Relaxed surfaces of Mg2Dy15I16Cl31 (P1)

Miller indices refer to the conventional cell with roughly a = 13.4 Å, b = 12.8 Å, c = 12.8 Å, alpha = 90.0°, beta = 100.6°, gamma = 90.0°. A slab's termination, or an adsorbate's site, needn't be the most stable one. Unless it was free, the lattice is the bulk crystal's, which may come from another functional.

A (001) slab (31 Cl, 15 Dy, 16 I and 2 Mg atoms), relaxed in r2SCAN+rVV10 with the first 24 atoms held:
64
Lattice="12.7691 0 0 -0.0146 13.3816 0 0 0 25.1785" pbc="T T F"
Cl 8.698 1.349 10.869
Cl 10.297 4.665 10.925
Cl 8.787 8.026 10.895
Cl 3.922 8.172 10.879
Cl 2.309 11.349 10.85
Cl 10.291 11.381 10.936
Cl 2.457 4.641 10.969
Mg 5.056 1.85 11.14
I 6.295 4.7 11.147
I 0.029 1.394 11.169
I 0.076 8.112 11.181
I 6.284 11.626 11.257
I 12.716 5.008 13.944
I 6.286 1.711 13.972
I 6.321 8.345 13.952
I 12.707 11.696 13.963
Cl 2.397 1.721 14.219
Cl 10.283 1.714 14.211
Cl 8.716 5.049 14.241
Cl 10.303 8.386 14.242
Cl 3.944 5.044 14.271
Cl 2.351 8.378 14.261
Cl 3.911 11.749 14.278
Cl 8.714 11.734 14.254
I 6.334 0.325 7.668
I 12.743 3.701 7.659
I 6.345 7.029 7.66
I 0.062 10.413 7.737
Cl 2.382 0.418 7.929
Cl 8.767 3.715 7.946
Cl 3.956 3.824 7.948
Cl 10.389 7.063 7.945
Cl 10.35 0.368 7.954
Cl 2.207 7.184 8.027
Cl 3.922 10.278 7.951
Cl 8.771 10.348 7.978
Dy 4.083 12.405 9.323
Dy 10.602 2.529 9.422
Dy 2.17 2.571 9.378
Dy 8.546 5.918 9.376
Dy 4.052 6.085 9.388
Dy 10.737 9.231 9.441
Mg 2.137 9.26 9.444
Dy 8.501 12.514 9.377
Dy 8.527 0.498 15.729
Dy 2.082 3.878 15.722
Dy 10.564 3.874 15.701
Dy 4.186 7.216 15.742
Dy 8.468 7.211 15.721
Dy 2.069 10.523 15.72
Dy 10.567 10.532 15.711
Dy 4.117 0.496 15.79
Cl 3.903 2.678 17.228
Cl 8.717 2.679 17.177
Cl 2.339 6.022 17.213
Cl 10.311 6.018 17.197
Cl 3.917 9.375 17.222
Cl 8.723 9.372 17.204
Cl 2.285 12.694 17.234
Cl 10.319 12.712 17.201
I 12.701 2.688 17.475
I 6.333 6.066 17.525
I 12.696 9.396 17.517
I 6.325 12.782 17.497

A (001) slab (31 Cl, 15 Dy, 16 I and 2 Mg atoms), relaxed in r2SCAN+rVV10 with the first 24 atoms held:
64
Lattice="12.7691 0 0 -0.0146 13.3816 0 0 0 25.2767" pbc="T T F"
Cl 3.945 0.123 10.948
Cl 8.751 0.12 10.905
Cl 2.373 3.459 10.939
Cl 10.346 3.457 10.924
Cl 8.756 6.81 10.931
Cl 10.358 10.151 10.932
Cl 3.949 6.81 10.954
Cl 2.314 10.136 10.952
I 12.738 0.124 11.194
I 6.368 3.496 11.234
I 12.73 6.823 11.225
I 6.361 10.218 11.216
I 6.337 0.322 14.021
I 12.741 3.704 14.019
I 6.348 7.039 14.026
I 0.049 10.414 14.088
Cl 2.381 0.42 14.277
Cl 10.343 0.372 14.299
Cl 8.771 3.717 14.295
Cl 3.942 3.837 14.288
Cl 10.38 7.067 14.296
Cl 3.916 10.291 14.293
Cl 8.774 10.354 14.322
Cl 2.222 7.194 14.367
I 12.749 2.465 7.668
I 6.354 5.806 7.687
I 12.743 9.127 7.666
I 6.327 12.466 7.691
Cl 10.332 12.526 7.947
Cl 3.97 2.491 7.986
Cl 8.755 2.492 7.963
Cl 2.376 5.824 7.984
Cl 10.341 5.831 7.969
Cl 3.946 9.171 7.998
Cl 8.76 9.166 7.966
Cl 2.361 12.522 7.976
Dy 2.122 1.305 9.446
Dy 10.596 1.302 9.431
Dy 8.51 4.65 9.448
Dy 8.513 11.329 9.436
Dy 4.211 4.654 9.468
Dy 2.106 7.983 9.469
Dy 10.599 7.992 9.453
Dy 4.168 11.328 9.483
Dy 8.555 5.928 15.731
Dy 4.046 12.399 15.719
Dy 8.519 12.491 15.746
Dy 10.603 2.531 15.774
Dy 2.15 2.559 15.751
Dy 4.049 6.1 15.752
Dy 10.744 9.226 15.813
Mg 2.128 9.257 15.802
Mg 5.349 1.989 16.615
Cl 8.607 1.39 17.163
Cl 8.791 8.03 17.247
Cl 3.927 8.177 17.233
Cl 2.273 11.345 17.214
Cl 2.481 4.632 17.323
Cl 10.291 4.66 17.277
Cl 10.308 11.39 17.294
I 0.014 1.381 17.54
I 6.314 4.663 17.488
I 0.077 8.093 17.543
I 6.288 11.628 17.608
